Relaxed structures from a DFT study of B on Si's site next to interstitial H in SiC (P63mc)

They can include metastable forms and reference structures, such as a clean host or a free molecule. Learned potentials proposed many of the starting structures, and made any amorphous part.

A periodic cell (BC200HSi199), relaxed in HSE06:
401
Lattice="15.3642 0 0 -7.6821 13.3058 0 0 0 20.1129" pbc="T T T"
Si 12.291 0 0.001
Si -1.535 2.661 0.001
Si 1.541 2.658 0
Si 7.678 2.658 0
Si 10.753 2.661 0.001
Si -3.073 5.324 0.001
Si 0.001 5.323 0.001
Si 3.073 5.322 -0.002
Si 6.145 5.322 -0.002
Si 9.218 5.323 0.001
Si -4.609 7.989 0
Si -1.537 7.989 0
Si 1.536 7.984 -0.002
Si 4.609 7.984 -0.001
Si 7.682 7.984 -0.002
Si 3.072 10.645 -0.002
Si 6.146 10.645 -0.002
Si -7.677 13.304 0
Si 1.531 13.304 0
C 12.291 -0.001 1.887
C 1.555 2.637 1.886
C 7.663 2.637 1.886
C -1.533 2.659 1.887
C 4.609 2.661 1.879
C 10.751 2.659 1.887
C -3.073 5.327 1.887
C 0.001 5.323 1.887
C 3.074 5.321 1.885
C 6.145 5.321 1.885
C 9.217 5.323 1.887
C -4.598 8.012 1.886
C -1.548 8.012 1.886
C 1.535 7.986 1.885
C 4.609 7.984 1.885
C 7.683 7.986 1.885
C -6.146 10.645 1.879
C 0 10.645 1.879
C 3.07 10.645 1.885
C 6.148 10.645 1.885
C -3.073 10.782 1.861
C -4.49 13.237 1.861
C -1.656 13.237 1.861
C -7.652 13.302 1.886
C 1.506 13.302 1.886
B -3.073 12.419 1.993
Si 3.108 1.729 2.502
Si 6.11 1.729 2.502
Si 0.009 1.769 2.513
Si 9.209 1.769 2.513
Si 12.291 1.774 2.514
Si -1.536 4.436 2.514
Si 1.543 4.425 2.513
Si 4.609 4.431 2.513
Si 7.675 4.425 2.513
Si 10.754 4.436 2.514
Si -3.073 7.108 2.513
Si -0.006 7.108 2.513
Si 3.071 7.096 2.513
Si 6.147 7.096 2.513
Si 9.224 7.108 2.513
Si -4.588 9.811 2.502
Si -1.558 9.811 2.502
Si 1.532 9.76 2.513
Si 4.609 9.76 2.513
Si 7.686 9.76 2.513
Si -6.089 12.411 2.502
Si -0.057 12.411 2.502
Si 3.06 12.419 2.513
Si 6.158 12.419 2.513
H -3.072 12.422 3.565
C 0.001 1.774 4.405
C 3.076 1.762 4.404
C 6.142 1.762 4.404
C 9.217 1.774 4.405
C 12.291 1.774 4.406
C -1.537 4.436 4.406
C 1.537 4.433 4.405
C 4.609 4.431 4.406
C 7.681 4.433 4.405
C 10.755 4.436 4.406
C -3.073 7.098 4.405
C -0.002 7.099 4.405
C 3.072 7.096 4.405
C 6.146 7.096 4.405
C 9.22 7.099 4.405
C -4.6 9.767 4.404
C -1.546 9.767 4.404
C 1.532 9.76 4.405
C 4.609 9.759 4.405
C 7.686 9.76 4.405
C -6.133 12.423 4.404
C -0.013 12.423 4.404
C 3.07 12.419 4.405
C 6.148 12.419 4.405
C -3.073 12.419 4.65
Si 0.004 0 5.024
Si 9.214 0 5.024
Si 12.291 0 5.025
Si -1.536 2.661 5.026
Si 1.538 2.658 5.024
Si 4.609 2.655 5.026
Si 7.68 2.658 5.024
Si 10.754 2.661 5.026
Si -3.073 5.324 5.026
Si 0 5.323 5.025
Si 3.073 5.321 5.026
Si 6.145 5.321 5.026
Si 9.218 5.323 5.025
Si -4.608 7.987 5.024
Si -1.538 7.987 5.024
Si 1.535 7.985 5.026
Si 4.609 7.984 5.026
Si 7.683 7.985 5.026
Si -6.14 10.648 5.026
Si -0.006 10.648 5.026
Si 3.071 10.645 5.026
Si 6.147 10.645 5.026
Si 3.05 0.014 5.087
Si 6.169 0.014 5.087
Si -3.073 10.618 5.087
C 0.001 0.001 6.914
C 9.218 0.001 6.914
C 12.291 0 6.912
C -1.536 2.661 6.913
C 1.536 2.661 6.914
C 4.609 2.659 6.915
C 7.682 2.661 6.914
C 10.755 2.661 6.913
C -3.073 5.323 6.913
C 0 5.323 6.912
C 3.073 5.322 6.913
C 6.145 5.322 6.913
C 9.218 5.323 6.912
C -4.609 7.985 6.914
C -1.537 7.985 6.914
C 1.536 7.984 6.913
C 4.609 7.984 6.913
C 7.682 7.984 6.913
C -6.144 10.646 6.915
C -0.002 10.646 6.915
C 3.072 10.645 6.913
C 6.146 10.645 6.913
C 3.06 0.008 6.958
C 6.159 0.008 6.958
C -3.073 10.63 6.958
Si 10.755 0.887 7.541
Si 13.827 0.887 7.541
Si 0 3.549 7.541
Si 3.072 3.548 7.543
Si 6.146 3.548 7.543
Si 9.218 3.549 7.541
Si 12.291 3.549 7.541
Si -1.536 6.21 7.541
Si 1.536 6.21 7.541
Si 4.609 6.21 7.541
Si 7.682 6.21 7.541
Si 10.754 6.21 7.541
Si -0.001 8.871 7.543
Si 3.073 8.871 7.541
Si 6.146 8.871 7.541
Si 9.219 8.871 7.543
Si 1.536 11.533 7.543
Si 4.609 11.532 7.541
Si 7.682 11.533 7.543
Si 1.527 0.893 7.562
Si 4.609 0.891 7.562
Si 7.691 0.893 7.562
Si -3.073 8.86 7.562
Si -4.613 11.53 7.562
Si -1.533 11.53 7.562
C 1.53 0.891 9.448
C 4.609 0.889 9.448
C 7.688 0.891 9.448
C 10.756 0.887 9.434
C 13.827 0.887 9.434
C -0.001 3.549 9.434
C 3.072 3.548 9.436
C 6.146 3.548 9.436
C 9.219 3.549 9.434
C 12.291 3.549 9.434
C -1.536 6.209 9.434
C 1.536 6.21 9.434
C 4.609 6.21 9.434
C 7.682 6.21 9.434
C 10.754 6.209 9.434
C -3.073 8.864 9.448
C -0.001 8.871 9.436
C 3.073 8.871 9.434
C 6.146 8.871 9.434
C 9.219 8.871 9.436
C -4.611 11.531 9.448
C -1.535 11.531 9.448
C 1.536 11.533 9.436
C 4.609 11.532 9.433
C 7.682 11.533 9.436
Si 3.07 0.002 10.063
Si 6.148 0.002 10.063
Si 9.222 0.001 10.06
Si 12.291 0 10.055
Si 15.361 0.001 10.06
Si -1.537 2.662 10.055
Si 1.534 2.664 10.06
Si 4.609 2.664 10.06
Si 7.684 2.664 10.06
Si 10.755 2.662 10.055
Si -3.073 5.322 10.055
Si 0 5.323 10.055
Si 3.072 5.323 10.055
Si 6.146 5.323 10.055
Si 9.218 5.323 10.055
Si -1.535 7.981 10.06
Si 1.536 7.983 10.055
Si 4.609 7.984 10.055
Si 7.682 7.983 10.055
Si 10.753 7.981 10.06
Si -3.073 10.642 10.063
Si 0.002 10.644 10.06
Si 3.073 10.645 10.055
Si 6.145 10.645 10.055
Si 9.216 10.644 10.06
C 3.071 0.001 11.947
C 6.147 0.001 11.947
C 9.221 0 11.945
C 12.291 0 11.942
C 15.362 0 11.945
C -1.537 2.662 11.942
C 1.535 2.664 11.945
C 4.609 2.664 11.945
C 7.683 2.664 11.945
C 10.755 2.662 11.942
C -3.073 5.322 11.942
C 0 5.323 11.942
C 3.072 5.323 11.942
C 6.146 5.323 11.942
C 9.218 5.323 11.942
C -1.535 7.982 11.945
C 1.537 7.983 11.942
C 4.609 7.984 11.941
C 7.682 7.983 11.942
C 10.753 7.982 11.945
C -3.073 10.644 11.947
C 0.002 10.644 11.945
C 3.073 10.645 11.942
C 6.145 10.645 11.942
C 9.217 10.644 11.945
Si -0.001 1.775 12.572
Si 3.072 1.776 12.571
Si 6.146 1.776 12.571
Si 9.219 1.775 12.572
Si 12.291 1.774 12.571
Si -1.537 4.436 12.571
Si 1.536 4.437 12.572
Si 4.609 4.438 12.571
Si 7.682 4.437 12.572
Si 10.755 4.436 12.571
Si -3.073 7.096 12.572
Si 0.001 7.096 12.572
Si 3.073 7.097 12.57
Si 6.145 7.097 12.57
Si 9.217 7.096 12.572
Si -4.611 9.757 12.571
Si -1.535 9.757 12.571
Si 1.538 9.757 12.571
Si 4.609 9.758 12.57
Si 7.68 9.757 12.571
Si -6.148 12.419 12.571
Si -3.073 12.419 12.571
Si 0.002 12.419 12.571
Si 3.074 12.419 12.572
Si 6.144 12.419 12.572
C -0.001 1.775 14.464
C 3.072 1.776 14.461
C 6.146 1.776 14.461
C 9.219 1.775 14.464
C 12.291 1.775 14.464
C -1.537 4.436 14.464
C 1.536 4.437 14.464
C 4.609 4.438 14.461
C 7.682 4.437 14.464
C 10.755 4.436 14.464
C -3.073 7.096 14.464
C 0.001 7.096 14.464
C 3.073 7.097 14.462
C 6.145 7.097 14.462
C 9.218 7.096 14.464
C -4.611 9.757 14.461
C -1.535 9.757 14.461
C 1.538 9.757 14.461
C 4.609 9.758 14.462
C 7.68 9.757 14.461
C -6.148 12.419 14.461
C -3.073 12.419 14.46
C 0.002 12.419 14.461
C 3.074 12.419 14.464
C 6.145 12.419 14.464
Si -0.001 0 15.083
Si 3.072 0.001 15.077
Si 6.147 0.001 15.077
Si 9.219 0 15.083
Si 12.291 0 15.086
Si -1.537 2.662 15.086
Si 1.536 2.662 15.083
Si 4.609 2.664 15.08
Si 7.682 2.662 15.083
Si 10.755 2.662 15.086
Si -3.073 5.322 15.086
Si 0 5.323 15.086
Si 3.073 5.324 15.084
Si 6.145 5.324 15.084
Si 9.218 5.323 15.086
Si -4.61 7.983 15.083
Si -1.536 7.983 15.083
Si 1.537 7.983 15.084
Si 4.609 7.984 15.083
Si 7.681 7.983 15.084
Si -3.073 10.644 15.077
Si 0.002 10.644 15.08
Si 3.073 10.644 15.084
Si 6.145 10.644 15.084
Si 9.216 10.644 15.08
C -0.001 0 16.969
C 3.072 0.001 16.96
C 6.147 0.001 16.96
C 9.219 0 16.969
C 12.291 0.001 16.972
C -1.536 2.661 16.973
C 1.536 2.662 16.969
C 4.609 2.665 16.963
C 7.682 2.662 16.969
C 10.755 2.661 16.973
C -3.073 5.323 16.973
C 0 5.323 16.972
C 3.073 5.323 16.97
C 6.146 5.323 16.97
C 9.219 5.323 16.972
C -4.61 7.984 16.969
C -1.536 7.984 16.969
C 1.537 7.983 16.97
C 4.609 7.984 16.97
C 7.681 7.983 16.97
C -3.073 10.644 16.96
C 0.003 10.643 16.963
C 3.073 10.645 16.97
C 6.145 10.645 16.97
C 9.215 10.643 16.963
Si 1.537 0.887 17.593
Si 4.609 0.891 17.581
Si 7.681 0.887 17.593
Si 10.754 0.887 17.601
Si 13.828 0.887 17.601
Si 0 3.548 17.601
Si 3.073 3.549 17.596
Si 6.145 3.549 17.596
Si 9.218 3.548 17.601
Si 12.291 3.549 17.602
Si -1.536 6.21 17.601
Si 1.536 6.21 17.599
Si 4.609 6.21 17.599
Si 7.682 6.21 17.599
Si 10.755 6.21 17.601
Si -3.073 8.872 17.593
Si 0 8.871 17.596
Si 3.073 8.871 17.599
Si 6.145 8.871 17.599
Si 9.218 8.871 17.596
Si -4.612 11.53 17.581
Si -1.534 11.53 17.581
Si 1.537 11.532 17.596
Si 4.609 11.532 17.599
Si 7.681 11.532 17.596
C 1.539 0.886 19.487
C 4.609 0.892 19.464
C 7.68 0.886 19.487
C 10.753 0.886 19.494
C 13.83 0.886 19.494
C 0.002 3.547 19.494
C 3.073 3.549 19.488
C 6.145 3.549 19.488
C 9.216 3.547 19.494
C 12.291 3.549 19.494
C -1.536 6.212 19.494
C 1.537 6.21 19.491
C 4.609 6.21 19.49
C 7.682 6.21 19.491
C 10.755 6.212 19.494
C -3.073 8.873 19.487
C 0 8.871 19.488
C 3.073 8.871 19.49
C 6.145 8.871 19.49
C 9.218 8.871 19.488
C -4.613 11.53 19.464
C -1.533 11.53 19.464
C 1.536 11.532 19.488
C 4.609 11.532 19.491
C 7.682 11.532 19.488
Si 4.609 2.66 20.104
Si -6.145 10.646 20.104
Si -0.001 10.646 20.104
Si -3.073 10.653 20.081
Si -4.603 13.302 20.081
Si -1.543 13.302 20.081

A periodic cell (BC200HSi199, charge -1, net moment 1 μB), relaxed in HSE06:
401
Lattice="15.3642 0 0 -7.6821 13.3058 0 0 0 20.1129" pbc="T T T"
Si 0.013 0.001 0
Si 9.205 0.001 0
Si 12.291 0 0.001
Si 1.543 2.65 0
Si 7.676 2.65 0
Si -1.534 2.66 0.001
Si 10.752 2.66 0.001
Si -3.073 5.326 0.001
Si 0 5.323 0.001
Si 3.072 5.32 0
Si 6.146 5.32 0
Si 9.218 5.323 0.001
Si -4.602 7.995 0
Si -1.543 7.995 0
Si 1.534 7.985 0
Si 4.609 7.984 0
Si 7.685 7.985 0
Si 3.07 10.647 0
Si 6.148 10.647 0
C 1.554 2.64 1.887
C 7.665 2.64 1.887
C -1.532 2.659 1.888
C 4.609 2.656 1.883
C 10.751 2.659 1.888
C -3.073 5.327 1.888
C 0.002 5.324 1.887
C 3.074 5.32 1.886
C 6.144 5.32 1.886
C 9.217 5.324 1.887
C -4.599 8.01 1.887
C -1.546 8.01 1.887
C 1.535 7.987 1.886
C 4.609 7.984 1.886
C 7.683 7.987 1.886
C -6.141 10.648 1.883
C -0.005 10.648 1.883
C 3.07 10.645 1.886
C 6.149 10.645 1.886
C -3.073 10.757 1.859
B -3.073 12.419 1.85
C -7.655 13.302 1.887
C -4.512 13.25 1.859
C -1.634 13.25 1.859
C 1.509 13.302 1.887
C 4.609 13.304 1.887
Si 3.102 1.717 2.502
Si 6.116 1.717 2.502
Si 0.013 1.767 2.511
Si 9.206 1.767 2.511
Si 12.291 1.774 2.513
Si -1.536 4.436 2.513
Si 1.543 4.423 2.51
Si 4.609 4.425 2.512
Si 7.676 4.423 2.51
Si 10.754 4.436 2.513
Si -3.073 7.111 2.511
Si -0.008 7.109 2.51
Si 3.071 7.096 2.512
Si 6.148 7.096 2.512
Si 9.226 7.109 2.51
Si -4.574 9.812 2.502
Si -1.571 9.812 2.502
Si 1.527 9.764 2.512
Si 4.609 9.76 2.512
Si 7.692 9.764 2.512
Si -6.082 12.422 2.502
Si -0.064 12.422 2.502
Si 3.058 12.42 2.51
Si 6.16 12.42 2.51
H -3.073 12.419 3.553
C 0.001 1.774 4.405
C 3.077 1.764 4.409
C 6.142 1.764 4.409
C 9.217 1.774 4.405
C 12.291 1.775 4.406
C -1.537 4.436 4.406
C 1.537 4.433 4.405
C 4.609 4.432 4.407
C 7.681 4.433 4.405
C 10.755 4.436 4.406
C -3.073 7.099 4.405
C -0.002 7.099 4.405
C 3.072 7.096 4.406
C 6.147 7.096 4.406
C 9.221 7.099 4.405
C -4.602 9.767 4.409
C -1.544 9.767 4.409
C 1.533 9.76 4.407
C 4.609 9.759 4.406
C 7.686 9.76 4.407
C -6.135 12.421 4.409
C -0.011 12.421 4.409
C 3.07 12.42 4.405
C 6.148 12.42 4.405
C -3.073 12.419 4.64
Si 12.291 0 5.022
Si -1.535 2.66 5.024
Si 1.542 2.656 5.022
Si 4.609 2.653 5.026
Si 7.677 2.656 5.022
Si 10.753 2.66 5.024
Si -3.073 5.325 5.024
Si 0.001 5.323 5.022
Si 3.073 5.32 5.024
Si 6.145 5.32 5.024
Si 9.218 5.323 5.022
Si -4.607 7.991 5.022
Si -1.538 7.991 5.022
Si 1.534 7.986 5.024
Si 4.609 7.984 5.024
Si 7.684 7.986 5.024
Si -6.139 10.649 5.026
Si -0.007 10.649 5.026
Si 3.07 10.646 5.024
Si 6.148 10.646 5.024
Si -7.675 13.304 5.022
Si 1.529 13.304 5.022
Si 3.059 0.009 5.081
Si 6.16 0.009 5.081
Si -3.073 10.629 5.081
C 0 0.001 6.915
C 9.218 0.001 6.915
C 12.291 0 6.912
C -1.536 2.661 6.913
C 1.536 2.661 6.915
C 4.609 2.66 6.918
C 7.683 2.661 6.915
C 10.755 2.661 6.913
C -3.073 5.323 6.913
C 0 5.323 6.912
C 3.073 5.322 6.913
C 6.146 5.322 6.913
C 9.218 5.323 6.912
C -4.609 7.984 6.915
C -1.537 7.984 6.915
C 1.536 7.984 6.913
C 4.609 7.984 6.913
C 7.683 7.984 6.913
C -6.145 10.646 6.918
C -0.001 10.646 6.918
C 3.072 10.645 6.913
C 6.146 10.645 6.913
C 3.059 0.008 6.959
C 6.159 0.008 6.959
C -3.073 10.629 6.959
Si 10.755 0.887 7.54
Si 13.828 0.887 7.54
Si 0.001 3.549 7.54
Si 3.073 3.547 7.542
Si 6.146 3.547 7.542
Si 9.218 3.549 7.54
Si 12.291 3.549 7.54
Si -1.536 6.21 7.54
Si 1.536 6.21 7.54
Si 4.609 6.209 7.54
Si 7.682 6.21 7.54
Si 10.754 6.21 7.54
Si -0.001 8.871 7.542
Si 3.072 8.871 7.54
Si 6.146 8.871 7.54
Si 9.22 8.871 7.542
Si 1.536 11.533 7.542
Si 4.609 11.532 7.54
Si 7.683 11.533 7.542
Si 1.528 0.892 7.56
Si 4.609 0.89 7.56
Si 7.69 0.892 7.56
Si -3.073 8.862 7.56
Si -4.611 11.531 7.56
Si -1.534 11.531 7.56
C 1.53 0.891 9.449
C 4.609 0.889 9.449
C 7.688 0.891 9.448
C 10.756 0.888 9.434
C 13.827 0.888 9.434
C -0.001 3.549 9.434
C 3.072 3.549 9.436
C 6.147 3.549 9.436
C 9.219 3.549 9.434
C 12.291 3.549 9.433
C -1.536 6.209 9.434
C 1.536 6.21 9.433
C 4.609 6.21 9.433
C 7.682 6.21 9.433
C 10.755 6.209 9.434
C -3.073 8.864 9.449
C 0 8.87 9.436
C 3.073 8.871 9.433
C 6.146 8.871 9.433
C 9.219 8.87 9.436
C -4.611 11.531 9.449
C -1.535 11.531 9.449
C 1.537 11.533 9.436
C 4.609 11.532 9.433
C 7.682 11.533 9.436
Si 3.07 0.002 10.062
Si 6.148 0.002 10.062
Si 9.222 0.001 10.06
Si 12.291 0.001 10.055
Si 15.361 0.001 10.06
Si -1.537 2.662 10.055
Si 1.534 2.664 10.06
Si 4.609 2.663 10.06
Si 7.684 2.664 10.06
Si 10.755 2.662 10.055
Si -3.073 5.322 10.055
Si 0 5.323 10.055
Si 3.072 5.323 10.055
Si 6.146 5.323 10.055
Si 9.219 5.323 10.055
Si -1.535 7.981 10.06
Si 1.536 7.983 10.055
Si 4.609 7.984 10.054
Si 7.682 7.983 10.055
Si 10.754 7.981 10.06
Si -3.073 10.642 10.062
Si 0.002 10.644 10.06
Si 3.073 10.645 10.055
Si 6.145 10.645 10.055
Si 9.217 10.644 10.06
C 3.072 0.001 11.946
C 6.147 0.001 11.946
C 9.221 0 11.945
C 12.291 0 11.942
C 15.362 0 11.945
C -1.537 2.662 11.942
C 1.535 2.664 11.945
C 4.609 2.664 11.944
C 7.683 2.664 11.945
C 10.755 2.662 11.942
C -3.073 5.322 11.942
C 0 5.323 11.942
C 3.072 5.324 11.941
C 6.146 5.324 11.941
C 9.219 5.323 11.942
C -1.535 7.982 11.945
C 1.537 7.983 11.941
C 4.609 7.984 11.941
C 7.682 7.983 11.941
C 10.753 7.982 11.945
C -3.073 10.644 11.946
C 0.002 10.644 11.944
C 3.074 10.645 11.941
C 6.145 10.645 11.941
C 9.216 10.644 11.944
Si -0.001 1.775 12.573
Si 3.072 1.776 12.572
Si 6.146 1.776 12.572
Si 9.219 1.775 12.573
Si 12.291 1.774 12.572
Si -1.536 4.436 12.572
Si 1.536 4.437 12.573
Si 4.609 4.438 12.571
Si 7.682 4.437 12.573
Si 10.755 4.436 12.572
Si -3.073 7.096 12.573
Si 0.001 7.096 12.573
Si 3.073 7.097 12.571
Si 6.145 7.097 12.571
Si 9.217 7.096 12.573
Si -4.61 9.757 12.572
Si -1.535 9.757 12.572
Si 1.538 9.757 12.571
Si 4.609 9.758 12.571
Si 7.68 9.757 12.571
Si -6.147 12.419 12.572
Si -3.073 12.419 12.572
Si 0.001 12.419 12.572
Si 3.074 12.419 12.573
Si 6.145 12.419 12.573
C -0.001 1.775 14.463
C 3.072 1.776 14.46
C 6.146 1.776 14.46
C 9.219 1.775 14.463
C 12.291 1.775 14.464
C -1.536 4.436 14.464
C 1.536 4.437 14.463
C 4.609 4.439 14.46
C 7.682 4.437 14.463
C 10.755 4.436 14.464
C -3.073 7.096 14.463
C 0.001 7.096 14.463
C 3.073 7.097 14.462
C 6.145 7.097 14.462
C 9.217 7.096 14.463
C -4.611 9.757 14.46
C -1.535 9.757 14.46
C 1.539 9.756 14.46
C 4.609 9.758 14.462
C 7.679 9.756 14.46
C -6.148 12.419 14.46
C -3.073 12.419 14.459
C 0.002 12.419 14.46
C 3.074 12.419 14.463
C 6.145 12.419 14.463
Si 0 0 15.085
Si 3.072 0.001 15.081
Si 6.146 0.001 15.081
Si 9.219 0 15.085
Si 12.291 0 15.088
Si -1.536 2.661 15.088
Si 1.537 2.662 15.085
Si 4.609 2.665 15.08
Si 7.682 2.662 15.085
Si 10.755 2.661 15.088
Si -3.073 5.323 15.088
Si 0 5.323 15.088
Si 3.073 5.323 15.085
Si 6.145 5.324 15.085
Si 9.218 5.323 15.088
Si -4.61 7.984 15.085
Si -1.536 7.984 15.085
Si 1.537 7.984 15.085
Si 4.609 7.984 15.085
Si 7.681 7.984 15.085
Si -3.073 10.644 15.081
Si 0.003 10.644 15.08
Si 3.073 10.644 15.085
Si 6.145 10.644 15.086
Si 9.216 10.644 15.08
C 0 0 16.968
C 3.072 0.001 16.958
C 6.147 0.001 16.958
C 9.219 0 16.968
C 12.291 0.001 16.972
C -1.536 2.661 16.973
C 1.537 2.662 16.968
C 4.609 2.666 16.959
C 7.682 2.662 16.968
C 10.755 2.661 16.973
C -3.073 5.323 16.973
C 0 5.323 16.972
C 3.073 5.323 16.97
C 6.146 5.323 16.97
C 9.219 5.323 16.972
C -4.61 7.984 16.968
C -1.536 7.984 16.968
C 1.537 7.983 16.97
C 4.609 7.984 16.97
C 7.681 7.984 16.97
C -3.073 10.644 16.958
C 0.004 10.643 16.959
C 3.073 10.645 16.97
C 6.145 10.645 16.97
C 9.214 10.643 16.959
Si 1.538 0.886 17.6
Si 4.609 0.891 17.587
Si 7.68 0.886 17.6
Si 10.753 0.886 17.604
Si 13.83 0.886 17.604
Si 0.002 3.547 17.604
Si 3.074 3.548 17.599
Si 6.145 3.548 17.599
Si 9.217 3.547 17.604
Si 12.291 3.549 17.604
Si -1.536 6.212 17.604
Si 1.537 6.21 17.601
Si 4.609 6.21 17.601
Si 7.682 6.21 17.601
Si 10.755 6.212 17.604
Si -3.073 8.873 17.6
Si -0.001 8.872 17.599
Si 3.073 8.871 17.601
Si 6.146 8.871 17.601
Si 9.219 8.872 17.599
Si -4.613 11.53 17.587
Si -1.533 11.53 17.587
Si 1.535 11.532 17.599
Si 4.609 11.532 17.602
Si 7.684 11.532 17.599
C 1.542 0.884 19.482
C 4.609 0.902 19.458
C 7.676 0.884 19.482
C 10.752 0.885 19.494
C 13.83 0.885 19.494
C 0.003 3.547 19.494
C 3.073 3.549 19.489
C 6.145 3.549 19.489
C 9.215 3.547 19.494
C 12.291 3.549 19.494
C -1.536 6.213 19.494
C 1.537 6.21 19.492
C 4.609 6.21 19.491
C 7.681 6.21 19.492
C 10.754 6.213 19.494
C -3.073 8.878 19.482
C 0.001 8.871 19.489
C 3.073 8.871 19.491
C 6.146 8.871 19.491
C 9.218 8.871 19.489
C -4.622 11.525 19.458
C -1.524 11.525 19.458
C 1.537 11.532 19.489
C 4.609 11.531 19.492
C 7.682 11.532 19.489
Si 4.609 2.655 20.107
Si -6.14 10.648 20.107
Si -0.006 10.648 20.107
Si -3.073 10.682 20.105
Si -4.577 13.288 20.105
Si -1.568 13.288 20.105
